Relaxed point defects in Ca3MoO6 (R-3)

Each is one defect in a periodic cell, named by the atoms that it adds and removes. Nearby atoms may have rearranged, and its site needn't be the most stable one. Unless it was free, the lattice is the bulk crystal's, which may come from another functional.

O in place of one Mo atom (Ca24Mo7O49, charge -1, atomic moments summing to 0.8 μB), loosely relaxed in r2SCAN:
80
Lattice="0 0 -10.9386 -9.3468 5.3964 -3.6462 9.3468 5.3964 -3.6462" pbc="T T T"
O 0.678 9.167 -17.052
Mo 4.677 8.087 -16.4
Ca -1.362 9.01 -16.154
O 3.1 8.294 -15.356
O -4.03 6.62 -15.338
Mo -0.015 5.378 -14.558
O -0.955 9.497 -13.849
O 7.737 5.787 -13.629
O 0.544 3.916 -13.4
O -1.537 5.617 -13.412
O 0.951 6.605 -13.433
Ca -3.8 5.902 -13.165
Ca 5.482 5.933 -13.218
Ca 2.325 8.453 -13.189
Mo 0.007 10.778 -12.765
Ca -7.082 5.04 -12.513
Ca 2.321 5.038 -12.366
Ca -1.496 3.586 -12.309
Ca -0.85 7.598 -12.314
O -5.625 6.873 -12.102
O 3.697 6.875 -12.101
O -3.13 7.866 -12.067
O -0.79 1.456 -11.889
O 5.734 4.036 -11.79
O 3.132 2.953 -11.677
O -3.689 3.97 -11.68
O 0.621 9.312 -11.688
O -0.586 0.393 -10.957
Mo -4.689 8.069 -10.955
Mo 4.655 8.081 -10.946
O -0.996 4.154 -10.158
O -7.752 5.201 -10.184
O 1.6 5.192 -10.188
O -0.612 6.924 -10.132
O -4.129 6.628 -9.814
O 5.256 6.64 -9.828
O 3.152 8.287 -9.819
O 1.006 1.391 -9.606
Ca 6.156 4.514 -9.588
Ca 2.385 3.111 -9.518
Ca -3.226 4.541 -9.505
Ca 0.848 8.727 -9.332
Mo 0.008 5.43 -9.113
Ca -0.871 2.249 -8.683
Ca -6.164 6.252 -8.673
Ca 3.222 6.253 -8.709
Ca -2.397 7.716 -8.708
O -1.139 9.512 -8.585
O -3.158 2.461 -8.463
O -5.274 4.138 -8.426
O 4.122 4.147 -8.436
O 7.709 5.576 -8.098
O 1.016 6.662 -8.054
O 0.625 3.945 -8.035
O -1.604 5.609 -8.045
O -0.626 1.507 -6.511
O -5.656 6.839 -6.502
O 3.711 6.795 -6.54
O -3.061 7.852 -6.533
O 3.107 2.892 -6.185
O -3.677 3.901 -6.202
O 5.58 3.888 -6.162
Ca 0.853 3.185 -5.861
Ca -2.308 5.739 -5.877
Ca 6.967 5.705 -5.918
Ca 1.491 7.154 -5.878
Mo -4.649 8.101 -5.473
Ca 3.796 4.849 -5.069
Ca -5.461 4.863 -5.055
Ca -2.349 2.33 -5.05
O -0.968 4.163 -4.756
O -7.594 5.158 -4.764
O -0.578 6.81 -4.751
O 1.542 5.127 -4.719
O 0.958 1.264 -4.364
O 5.27 6.565 -4.441
O -3.03 2.489 -2.859
O -5.225 4.171 -2.884
O 4.055 4.19 -2.891
Ca 1.421 1.74 -2.051

O in place of one Mo atom (Ca24Mo7O49, charge -3, atomic moments summing to 0.9 μB), loosely relaxed in r2SCAN:
80
Lattice="0 0 -10.9386 -9.3468 5.3964 -3.6462 9.3468 5.3964 -3.6462" pbc="T T T"
Ca -1.159 9.131 -16.97
O -4.073 6.595 -15.346
O 5.312 6.556 -15.334
O 3.179 8.292 -15.301
Mo -0.031 5.436 -14.599
O -0.946 9.493 -13.765
O 0.95 6.666 -13.466
O 0.527 4.01 -13.411
O -1.541 5.668 -13.414
Ca -3.804 5.913 -13.17
Ca 5.462 5.936 -13.097
Ca 2.327 8.481 -13.148
O 7.525 5.694 -12.996
Mo -4.598 2.665 -12.737
Mo -0.015 10.745 -12.749
Ca -7.096 4.968 -12.51
Ca 2.305 5.053 -12.376
Ca -1.434 3.624 -12.287
Ca -0.817 7.622 -12.262
O -5.674 6.883 -12.183
O -3.123 7.879 -12.082
O 3.629 6.905 -11.988
O -0.457 1.599 -11.905
O 2.994 2.888 -11.778
O 5.48 3.948 -11.673
O -3.649 3.993 -11.684
O 0.655 9.356 -11.662
O 0.233 0.663 -11.041
Mo 4.616 8.111 -10.863
O -7.761 5.183 -10.231
O 1.581 5.163 -10.194
O -1.054 4.102 -10.121
O -0.578 6.843 -10.106
O 0.885 1.341 -9.958
O -4.191 6.597 -9.924
O 5.257 6.638 -9.782
O 3.134 8.289 -9.685
Ca 2.338 3.057 -9.624
Ca 6.205 4.539 -9.621
Ca -3.268 4.519 -9.498
Mo -0.01 5.348 -9.089
Ca -2.46 7.635 -8.8
Ca 0.782 8.703 -8.847
Ca -0.975 2.096 -8.664
Ca 3.204 6.217 -8.708
Ca -6.189 6.255 -8.737
O 4.097 4.119 -8.543
O -3.232 2.563 -8.372
O -1.254 9.317 -8.357
O -5.323 4.169 -8.346
O 0.633 3.792 -8.116
O -1.632 5.565 -8.024
O 7.758 5.585 -7.986
O 1.01 6.459 -7.932
Mo 4.626 2.706 -7.367
O -5.634 6.843 -6.598
O -3.126 7.841 -6.57
O -0.698 1.508 -6.457
O 3.777 6.784 -6.532
O 1.013 9.063 -6.424
O 3.103 2.931 -6.23
O 5.564 3.913 -6.238
O -3.719 3.913 -6.093
Ca 0.814 3.193 -5.912
Ca -2.353 5.761 -5.855
Ca 1.584 7.133 -5.799
Ca 7.163 5.622 -5.689
O -7.637 5.287 -5.212
Ca -5.519 4.915 -5.054
Ca -2.352 2.311 -4.982
Ca 3.836 4.845 -5.047
O -0.991 4.181 -4.753
O -0.561 6.812 -4.819
O 1.552 5.093 -4.704
O 1.008 1.35 -4.485
O -5.183 4.14 -2.887
O 4.02 4.213 -2.897
O -2.938 2.448 -2.764
Ca 1.483 1.903 -2.336
Mo 4.681 2.708 -1.837

O in place of one Mo atom (Ca24Mo7O49, charge -5, atomic moments summing to 0.9 μB), loosely relaxed in r2SCAN:
80
Lattice="0 0 -10.9386 -9.3468 5.3964 -3.6462 9.3468 5.3964 -3.6462" pbc="T T T"
O -4.073 6.531 -15.329
O 3.043 8.199 -15.318
Mo -0.03 5.376 -14.56
Ca 8.943 5.301 -14.384
O -0.544 9.343 -13.726
O 0.558 3.941 -13.42
O -1.554 5.613 -13.398
O 0.938 6.584 -13.392
Ca 5.42 5.85 -13.24
Ca -3.788 5.889 -13.171
Ca 2.307 8.413 -13.154
O 7.475 5.596 -12.701
Mo 0.137 10.701 -12.582
Ca -1.492 3.488 -12.332
Ca -6.979 4.938 -12.339
Ca 2.293 4.972 -12.33
Ca -0.855 7.595 -12.269
O -5.585 6.812 -12.154
O 3.652 6.847 -12.048
O -3.114 7.815 -12.012
O 2.943 2.855 -11.708
O -3.713 3.862 -11.661
O 5.358 3.885 -11.681
O 0.739 9.307 -11.48
Mo -4.679 8.09 -11.033
Mo 4.644 8.077 -10.914
Ca 6.949 5.002 -10.625
O 0.499 1.928 -10.304
O -1.094 4.185 -10.157
O 1.577 5.12 -10.153
O -0.593 6.863 -10.132
O -7.606 5.213 -10.049
O 5.322 6.604 -9.878
O -4.181 6.583 -9.83
O 3.157 8.228 -9.736
Ca 2.315 2.976 -9.521
Ca -3.288 4.551 -9.523
Ca 0.809 8.621 -9.172
O 0.997 1.222 -9.063
Mo -0.037 5.359 -9.102
Ca 3.231 6.17 -8.731
Ca -2.447 7.675 -8.744
O -1.199 9.376 -8.68
Ca -0.977 2.207 -8.609
Ca -6.104 6.301 -8.598
O -3.252 2.537 -8.473
O -5.327 4.127 -8.371
O 3.982 4.082 -8.384
O 7.778 5.479 -8.147
O 0.533 3.918 -7.995
O -1.649 5.596 -8.012
O 1.012 6.567 -8.029
O -3.382 7.726 -6.666
O 1.181 9.174 -6.622
O -0.68 1.411 -6.456
O 3.624 6.741 -6.528
O -5.841 6.675 -6.394
O 3.066 2.84 -6.175
O 5.503 3.851 -6.159
O -3.707 3.884 -6.136
Ca 7.001 5.59 -6.015
Ca 0.834 3.12 -5.87
Ca 1.404 7.17 -5.871
Ca -2.356 5.8 -5.835
Mo -4.766 8.026 -5.466
Mo 4.657 8.004 -5.482
Ca 3.736 4.785 -5.082
Ca -2.332 2.283 -5.038
Ca -5.555 4.825 -4.995
O 1.507 5.095 -4.751
O -0.57 6.742 -4.761
O -1.011 4.117 -4.728
O -7.693 5.128 -4.69
O 5.267 6.498 -4.462
O 1.005 1.303 -4.346
O -3.2 2.427 -2.962
O 3.917 4.136 -2.918
O -5.236 4.159 -2.811
Ca 1.279 1.722 -2.002
O -0.86 1.478 -1.502

Ca in place of one O atom (Ca25Mo8O47, charge +2, atomic moments summing to 1.6 μB), loosely relaxed in r2SCAN:
80
Lattice="0 0 -10.9386 -9.3468 5.3964 -3.6462 9.3468 5.3964 -3.6462" pbc="T T T"
O 0.622 9.309 -17.063
Mo 4.629 8.109 -16.374
Ca -1.442 8.803 -15.98
O -4.044 6.644 -15.325
O 3.051 8.283 -15.332
O -1.051 9.544 -13.746
O -1.562 5.606 -13.583
O 0.584 3.963 -13.462
O 0.957 6.59 -13.489
Ca 5.51 5.897 -13.314
O 7.852 5.571 -13.194
Ca -3.832 5.887 -13.175
Ca 2.367 8.385 -13.18
Mo 4.686 2.732 -12.718
Ca -1.502 3.608 -12.459
Mo 0.108 10.665 -12.479
Ca -7.036 5.05 -12.26
Ca 2.334 5.065 -12.319
Ca -0.888 7.451 -12.333
O 3.786 6.867 -12.095
O -5.622 6.823 -11.997
O -3.147 7.75 -11.984
O -0.649 1.521 -11.855
O 3.106 2.965 -11.654
O -3.735 3.977 -11.675
O 5.729 4.079 -11.657
O 0.639 9.097 -11.665
Ca 7.322 6.052 -11.038
Mo -4.7 8.011 -10.844
O -1.026 4.418 -10.403
O -7.779 5.197 -10.055
O 1.632 5.187 -10.134
O -0.586 7.001 -10.107
O 1.068 1.17 -9.799
O 5.411 6.609 -9.83
O 3.189 8.284 -9.781
O -4.11 6.667 -9.655
Ca -0.83 2.389 -9.542
Ca 2.373 3.017 -9.49
Ca -3.204 4.576 -9.51
Ca 0.919 8.579 -9.433
Ca 6.022 4.351 -9.316
Mo 0.005 5.467 -9.135
Ca 3.276 6.225 -8.713
Ca -2.336 7.799 -8.672
Ca -6.119 6.256 -8.594
O -5.251 4.119 -8.475
O -2.97 2.45 -8.436
O -0.98 9.621 -8.426
O 4.035 4.08 -8.335
O 0.448 3.775 -8.207
O 7.746 5.844 -8.231
O -1.568 5.635 -8.063
O 1.039 6.646 -8.048
Mo -4.675 2.721 -7.315
Mo 0.063 10.702 -7.255
O -5.684 6.848 -6.451
O 3.711 6.823 -6.535
O -3.076 7.898 -6.494
O 5.659 3.934 -6.212
O -3.741 3.964 -6.184
O 3.126 2.874 -6.085
Ca 0.894 3.313 -6.005
Ca -2.316 5.736 -5.905
Ca 7.038 5.788 -5.866
Ca 1.5 7.209 -5.892
Ca 3.829 4.87 -5.076
Ca -5.548 4.918 -5.043
Ca -2.55 2.554 -4.862
O -0.531 6.773 -4.855
O -0.918 4.116 -4.849
O 1.565 5.145 -4.825
O -7.815 5.195 -4.835
O 5.293 6.572 -4.455
O 0.91 1.377 -4.434
Mo 0.034 5.366 -3.689
O -5.304 4.173 -2.874
O 4.06 4.189 -2.864
O -3.061 2.507 -2.796
Ca 1.446 1.893 -2.142

Ca in place of one O atom (Ca25Mo8O47, charge +4), loosely relaxed in r2SCAN:
80
Lattice="0 0 -10.9386 -9.3468 5.3964 -3.6462 9.3468 5.3964 -3.6462" pbc="T T T"
Mo 0.078 10.733 -18.171
O 0.638 9.314 -17.096
Mo 4.654 8.099 -16.393
Ca -1.442 8.806 -16.049
O 3.065 8.285 -15.357
O -4.041 6.653 -15.329
O -0.862 9.595 -13.883
O 0.582 3.952 -13.469
O -1.563 5.603 -13.55
O 0.936 6.592 -13.436
Ca 5.484 5.896 -13.309
O 7.872 5.589 -13.221
Ca -3.817 5.906 -13.179
Ca 2.411 8.306 -13.241
Mo 4.673 2.731 -12.722
Mo 0.176 10.574 -12.603
Ca -1.489 3.607 -12.453
Ca -6.971 5.033 -12.314
Ca 2.307 5.044 -12.285
Ca -0.884 7.346 -12.22
O 3.761 6.86 -12.082
O -5.607 6.833 -12.008
O -3.122 7.782 -11.992
O -0.632 1.518 -11.82
O -3.727 3.964 -11.69
O 5.762 4.105 -11.664
O 3.109 2.946 -11.639
O 0.519 9.21 -11.52
Ca 7.243 6.078 -11.031
Mo -4.697 8.023 -10.845
O -1.017 4.431 -10.388
O -7.737 5.15 -10.103
O 1.623 5.176 -10.092
O -0.576 7.015 -10.035
O 5.336 6.647 -9.853
O 1.038 1.164 -9.766
O 3.164 8.294 -9.806
O -4.104 6.663 -9.679
Ca -0.863 2.413 -9.511
Ca 2.368 3.021 -9.47
Ca -3.21 4.578 -9.526
Ca 5.984 4.318 -9.379
Ca 0.913 8.546 -9.328
Mo 0.004 5.446 -9.08
O 7.85 6.051 -8.735
Ca 3.264 6.213 -8.69
Ca -2.349 7.782 -8.664
Ca -6.084 6.266 -8.597
O -5.261 4.092 -8.486
O -3.022 2.46 -8.417
O 4.054 4.086 -8.347
O -0.976 9.62 -8.335
O 0.42 3.757 -8.168
O -1.586 5.615 -8.053
O 1.042 6.618 -7.998
Mo -4.719 2.73 -7.307
O 3.728 6.814 -6.531
O -5.693 6.853 -6.455
O -3.095 7.902 -6.5
O 5.667 3.934 -6.208
O -3.779 3.991 -6.22
O 3.122 2.872 -6.102
Ca 0.872 3.308 -5.954
Ca -2.315 5.749 -5.901
Ca 1.513 7.198 -5.857
Ca 7.011 5.774 -5.764
Ca 3.816 4.858 -5.061
Ca -5.543 4.951 -5.044
Ca -2.602 2.619 -4.859
O -0.935 4.138 -4.824
O 1.558 5.143 -4.8
O -7.836 5.211 -4.792
O -0.529 6.785 -4.828
O 0.937 1.26 -4.474
O 5.287 6.556 -4.442
Mo 0.02 5.381 -3.672
O -5.259 4.157 -2.908
O -3.022 2.441 -2.776
O 4.042 4.191 -2.839
Ca 1.444 1.9 -2.181

Ca in place of one O atom (Ca25Mo8O47, charge +3, atomic moments summing to 0.7 μB), loosely relaxed in r2SCAN:
80
Lattice="0 0 -10.9386 -9.3468 5.3964 -3.6462 9.3468 5.3964 -3.6462" pbc="T T T"
O 0.607 9.32 -17.077
Mo 4.631 8.107 -16.374
Ca -1.45 8.795 -15.972
O -4.041 6.648 -15.325
O 3.049 8.285 -15.335
O -1.047 9.548 -13.752
O -1.563 5.605 -13.584
O 0.578 3.956 -13.464
O 0.958 6.585 -13.491
Ca 5.501 5.89 -13.317
O 7.875 5.576 -13.216
Ca -3.831 5.891 -13.174
Ca 2.359 8.375 -13.193
Mo 4.684 2.733 -12.719
Ca -1.503 3.615 -12.461
Mo 0.108 10.666 -12.484
Ca 2.322 5.058 -12.315
Ca -0.889 7.446 -12.336
Ca -7.024 5.05 -12.249
O 3.779 6.869 -12.078
O -5.627 6.832 -12.003
O -3.147 7.751 -11.978
O -0.646 1.505 -11.828
O 3.102 2.957 -11.653
O -3.735 3.976 -11.676
O 5.73 4.088 -11.662
O 0.642 9.098 -11.668
Ca 7.326 6.048 -11.037
Mo -4.7 8.013 -10.843
O -1.019 4.417 -10.403
O -7.77 5.192 -10.051
O 1.637 5.194 -10.126
O -0.591 7.001 -10.106
O 5.404 6.63 -9.856
O 1.05 1.162 -9.817
O 3.204 8.278 -9.802
O -4.117 6.662 -9.657
Ca -0.837 2.412 -9.523
Ca 2.38 3.028 -9.488
Ca -3.194 4.592 -9.529
Ca 0.919 8.557 -9.455
Ca 6.021 4.338 -9.326
Mo 0.009 5.471 -9.13
Ca 3.273 6.215 -8.696
Ca -2.343 7.789 -8.671
Ca -6.12 6.264 -8.596
O -5.221 4.098 -8.462
O -2.991 2.455 -8.425
O -0.96 9.622 -8.394
O 4.043 4.087 -8.331
O 0.449 3.778 -8.21
O 7.742 5.848 -8.247
O -1.566 5.632 -8.065
O 1.039 6.657 -8.05
Mo -4.676 2.72 -7.314
Mo 0.073 10.709 -7.259
O 3.712 6.825 -6.533
O -3.081 7.902 -6.495
O -5.687 6.838 -6.447
O 5.66 3.928 -6.203
O -3.745 3.962 -6.192
O 3.125 2.871 -6.088
Ca 0.893 3.314 -6.002
Ca -2.31 5.739 -5.906
Ca 7.024 5.784 -5.871
Ca 1.501 7.204 -5.885
Ca 3.824 4.866 -5.073
Ca -5.529 4.929 -5.03
Ca -2.543 2.561 -4.856
O -0.92 4.121 -4.853
O -0.529 6.776 -4.854
O 1.563 5.144 -4.826
O -7.835 5.182 -4.812
O 5.293 6.57 -4.453
O 0.909 1.371 -4.429
Mo 0.031 5.366 -3.69
O -5.306 4.174 -2.875
O 4.052 4.187 -2.859
O -3.057 2.502 -2.792
Ca 1.454 1.907 -2.16

Ca in place of one Mo atom (Ca25Mo7O48, charge -4), relaxed in r2SCAN:
80
Lattice="0 0 -10.9386 -9.3468 5.3964 -3.6462 9.3468 5.3964 -3.6462" pbc="T T T"
O 0.594 9.352 -17.109
Ca -1.457 8.92 -15.98
O 3.063 8.258 -15.413
O -4.034 6.613 -15.32
O 5.258 6.594 -15.342
O -1.185 9.174 -13.901
O 7.8 5.603 -13.463
O 0.99 6.615 -13.53
O 0.573 4.002 -13.381
O -1.532 5.628 -13.431
Ca -3.779 5.926 -13.16
Ca 5.531 5.911 -13.176
Ca 2.33 8.514 -13.168
Ca 2.327 5.089 -12.366
Ca -0.81 7.634 -12.358
Ca -1.464 3.561 -12.348
Ca -6.998 5.073 -12.335
O -5.596 6.9 -12.143
O 3.709 6.884 -12.095
O -3.124 7.844 -11.995
O 5.617 4.011 -11.768
O 3.079 2.943 -11.694
O -3.711 3.997 -11.675
O 0.809 8.96 -11.624
O -7.356 5.181 -10.257
O -1.01 4.138 -10.182
O 1.602 5.209 -10.208
O -0.666 6.871 -10.113
O 5.23 6.629 -9.882
O 0.949 1.237 -9.817
O -4.109 6.656 -9.782
O 3.176 8.296 -9.735
Ca 2.349 3.049 -9.529
Ca 6.206 4.518 -9.522
Ca -3.244 4.562 -9.515
Ca 0.893 8.597 -9.546
Mo -0.001 5.397 -9.117
Ca -0.896 2.197 -8.688
Ca 3.241 6.232 -8.719
Ca -6.208 6.276 -8.711
Ca -2.352 7.746 -8.704
O -3.179 2.498 -8.497
O 4.107 4.138 -8.451
O -5.232 4.165 -8.351
O -0.951 9.557 -8.416
O 0.663 3.923 -8.12
O 1.008 6.657 -8.051
O -1.604 5.586 -8.026
O 7.353 5.613 -7.976
Mo -4.674 2.699 -7.293
Mo 4.673 2.699 -7.294
O -0.812 1.835 -6.609
O 3.71 6.798 -6.559
O -5.62 6.783 -6.467
O -3.082 7.852 -6.539
O 3.123 2.951 -6.238
O -3.711 3.91 -6.137
O 5.593 3.895 -6.09
Ca 0.808 3.161 -5.875
Ca -2.33 5.705 -5.868
Ca 6.996 5.721 -5.898
Ca 1.462 7.233 -5.885
Ca -0.001 0.001 -5.471
Ca -2.332 2.281 -5.065
Ca -5.534 4.884 -5.058
Ca 3.775 4.869 -5.073
O -0.576 6.791 -4.853
O -7.803 5.192 -4.77
O 1.53 5.166 -4.803
O -0.992 4.18 -4.703
O 1.182 1.62 -4.332
Mo -0.001 5.398 -3.647
O -5.26 4.201 -2.892
O 4.031 4.182 -2.912
O -3.065 2.536 -2.82
Ca 1.455 1.874 -2.254
Mo -4.675 2.699 -1.824
Mo 4.672 2.699 -1.824
O -0.596 1.442 -1.125
Mo -0.001 0.001 0

Ca in place of one Mo atom (Ca25Mo7O48, charge -3, atomic moments summing to 0.9 μB), relaxed in r2SCAN:
80
Lattice="0 0 -10.9386 -9.3468 5.3964 -3.6462 9.3468 5.3964 -3.6462" pbc="T T T"
O 0.591 9.353 -17.107
Ca -1.46 8.922 -15.992
O 3.062 8.265 -15.408
O -4.039 6.612 -15.327
O 5.265 6.596 -15.342
O -1.178 9.193 -13.882
O 7.803 5.605 -13.458
O 0.979 6.611 -13.512
O 0.575 3.992 -13.394
O -1.536 5.623 -13.436
Ca -3.787 5.92 -13.164
Ca 5.533 5.91 -13.175
Ca 2.35 8.482 -13.184
Ca 2.329 5.081 -12.363
Ca -1.466 3.561 -12.349
Ca -7 5.067 -12.34
Ca -0.833 7.599 -12.349
O -5.603 6.893 -12.129
O 3.713 6.881 -12.092
O -3.133 7.849 -12.012
O 5.628 4.004 -11.758
O 3.077 2.938 -11.696
O -3.713 3.993 -11.677
O 0.791 8.97 -11.647
O -1.006 4.133 -10.18
O -7.377 5.173 -10.237
O 1.599 5.205 -10.201
O -0.655 6.877 -10.121
O 5.231 6.639 -9.866
O 0.949 1.234 -9.814
O -4.104 6.657 -9.786
O 3.163 8.299 -9.752
Ca 2.35 3.047 -9.528
Ca 6.171 4.522 -9.527
Ca -3.237 4.559 -9.517
Ca 0.887 8.596 -9.534
Mo -0.001 5.397 -9.116
Ca -0.89 2.199 -8.699
Ca 3.235 6.236 -8.716
Ca -6.174 6.273 -8.706
Ca -2.352 7.747 -8.705
O -3.166 2.495 -8.481
O 4.101 4.138 -8.447
O -5.233 4.155 -8.368
O -0.952 9.56 -8.419
O 0.653 3.918 -8.112
O 1.004 6.662 -8.054
O -1.601 5.59 -8.032
O 7.374 5.621 -7.997
Mo -4.675 2.699 -7.293
Mo 4.672 2.699 -7.293
O -0.794 1.824 -6.586
O 3.71 6.802 -6.555
O -5.631 6.791 -6.475
O -3.079 7.857 -6.537
O 3.13 2.945 -6.22
O -3.715 3.914 -6.141
O 5.601 3.902 -6.104
Ca 0.831 3.195 -5.884
Ca -2.331 5.713 -5.87
Ca 6.997 5.727 -5.893
Ca 1.463 7.234 -5.885
Ca -0.001 0.001 -5.47
Ca -5.535 4.884 -5.059
Ca 3.784 4.874 -5.069
Ca -2.352 2.313 -5.05
O -7.805 5.189 -4.775
O 1.533 5.172 -4.797
O -0.577 6.802 -4.839
O -0.982 4.183 -4.721
O 1.176 1.601 -4.351
Mo -0.002 5.397 -3.647
O -5.267 4.199 -2.891
O 4.036 4.182 -2.906
O -3.065 2.53 -2.825
Ca 1.457 1.872 -2.242
Mo -4.674 2.699 -1.824
Mo 4.672 2.699 -1.824
O -0.593 1.442 -1.126
Mo -0.001 0.001 -0.001

Mo in place of one O atom (Ca24Mo9O47, charge +2), loosely relaxed in r2SCAN:
80
Lattice="0 0 -10.9386 -9.3468 5.3964 -3.6462 9.3468 5.3964 -3.6462" pbc="T T T"
O 0.603 9.331 -17.024
Ca -1.427 8.88 -15.976
O 3.199 8.376 -15.324
O 5.885 6.892 -15.145
O 4.056 4.219 -13.783
O -0.95 9.492 -13.815
O 0.616 3.999 -13.56
O -1.527 5.799 -13.615
O 0.973 6.659 -13.518
O 7.619 5.407 -13.442
Ca -3.832 6.049 -13.273
Ca 2.365 8.448 -13.198
Ca 5.443 5.819 -12.967
Mo -4.614 2.872 -12.811
Ca -1.515 3.732 -12.842
Mo 0.026 10.755 -12.736
Ca 2.294 5.039 -12.361
Ca -7.161 5.147 -12.347
Ca -0.857 7.587 -12.336
O -5.679 6.884 -12.133
O 3.648 6.883 -12.028
O -3.137 7.874 -12.043
O -3.608 4.174 -11.91
O 3.074 2.89 -11.708
O 5.668 3.871 -11.682
O 0.664 9.246 -11.733
Mo -4.718 8.06 -10.96
Mo -1.587 1.637 -10.776
O -1.181 3.489 -10.529
O -7.737 5.191 -10.164
O 1.532 5.161 -10.169
O -0.549 6.828 -10.135
O -4.11 6.594 -9.867
O 0.559 1.321 -9.775
O 5.293 6.61 -9.848
Ca -3.231 4.45 -9.681
O 3.194 8.271 -9.719
Ca 2.261 3.005 -9.572
Ca 0.962 8.66 -9.622
Ca 6.152 4.497 -9.546
Mo 0.214 5.58 -8.944
Ca -2.386 7.713 -8.773
Ca -6.121 6.213 -8.698
O -0.945 9.523 -8.651
Ca 3.436 6.277 -8.559
O -3.144 2.444 -8.409
O -5.241 4.112 -8.436
O 4.074 4.109 -8.44
Ca -0.87 2.459 -8.305
O -1.538 5.409 -8.213
O 7.738 5.559 -8.098
O 0.711 4.018 -7.991
O 1.122 6.798 -7.993
Mo -0.044 10.624 -7.428
Mo -4.683 2.705 -7.293
O -5.682 6.828 -6.55
O -3.094 7.839 -6.594
O -0.552 1.523 -6.405
O 3.881 6.713 -6.306
O -3.706 3.909 -6.181
O 3.135 2.871 -6.135
O 5.582 3.871 -6.144
Ca 6.898 5.673 -6.052
Ca -2.312 5.696 -5.951
Ca 1.608 7.333 -5.793
Ca 0.924 3.168 -5.722
Mo -4.661 8.058 -5.499
Ca -2.332 2.329 -5.116
Ca -5.545 4.908 -5.121
Ca 3.828 4.78 -4.999
O -0.504 6.802 -4.989
O -7.807 5.22 -4.854
O -0.952 4.168 -4.753
O 1.596 5.216 -4.84
O -4.042 6.546 -4.504
O 1.006 1.199 -4.339
Mo 0.058 5.498 -3.757
O -3.098 2.51 -3.013
O -5.34 4.183 -2.942
Ca 1.491 1.883 -2.22

Mo in place of one O atom (Ca24Mo9O47, charge +4), loosely relaxed in r2SCAN:
80
Lattice="0 0 -10.9386 -9.3468 5.3964 -3.6462 9.3468 5.3964 -3.6462" pbc="T T T"
O 0.52 9.405 -17.008
Ca -1.494 8.919 -15.977
O 3.196 8.388 -15.365
O 5.612 6.387 -15.216
Mo 0.063 5.521 -14.639
O -5.268 4.289 -13.82
O -0.913 9.505 -13.836
O 4.05 4.229 -13.688
O 0.639 4.026 -13.498
O -1.521 5.767 -13.507
O 0.967 6.684 -13.493
O 7.709 5.712 -13.352
Ca -3.77 6.128 -13.252
Ca -1.526 3.59 -13.158
Ca 2.365 8.468 -13.197
Ca 5.423 5.793 -12.724
Ca 2.266 5.079 -12.288
Ca -7.059 5.15 -12.317
Ca -0.851 7.595 -12.29
O -5.639 6.889 -12.117
O 3.607 6.935 -12.015
O -3.113 7.91 -11.998
O -3.435 3.549 -11.789
O 3.078 2.889 -11.683
O 0.657 9.29 -11.708
O 5.687 3.839 -11.614
Mo -2.147 1.764 -10.972
O -1.277 3.262 -10.502
O -7.713 5.206 -10.18
O 1.534 5.212 -10.093
O -0.552 6.86 -10.084
O 0.866 1.303 -9.94
O -4.106 6.59 -9.862
O 5.24 6.593 -9.92
O 3.15 8.328 -9.697
Ca -3.221 4.492 -9.609
Ca 0.903 8.699 -9.582
Ca 2.349 3.068 -9.543
Ca 6.155 4.495 -9.512
Mo -9.296 5.367 -9.117
Mo 0.184 5.608 -8.871
Ca -6.125 6.239 -8.696
Ca -2.398 7.724 -8.71
Ca 3.37 6.276 -8.639
O -5.242 4.141 -8.457
O -0.987 9.677 -8.471
Ca -0.804 2.194 -8.449
O 4.095 4.134 -8.4
O -3.132 2.514 -8.328
O -1.569 5.479 -8.178
O 7.738 5.592 -8.175
O 0.603 3.964 -8.05
O 1.08 6.818 -7.914
Mo 4.628 2.684 -7.275
Mo -4.724 2.764 -7.28
Mo 0.025 10.75 -7.297
O -5.663 6.831 -6.541
O -3.084 7.872 -6.542
O -0.519 1.539 -6.439
O 3.706 6.737 -6.376
Ca 6.944 5.551 -6.176
O 3.127 2.897 -6.13
O 5.575 3.848 -6.089
O -3.766 3.936 -6.127
Ca -2.336 5.698 -5.908
Ca 0.892 3.208 -5.758
Ca 1.516 7.334 -5.742
Mo -4.67 8.065 -5.471
Ca -2.348 2.311 -5.253
Ca -5.568 4.952 -5.103
Ca 3.852 4.814 -4.918
O -0.559 6.821 -4.909
O 1.559 5.23 -4.812
O -7.887 5.286 -4.848
O -0.996 4.145 -4.637
O -4.048 6.539 -4.471
O 1.002 1.232 -4.352
O -3.266 2.338 -3.13
Ca 1.55 1.954 -2.27
Mo -4.726 2.802 -2.021
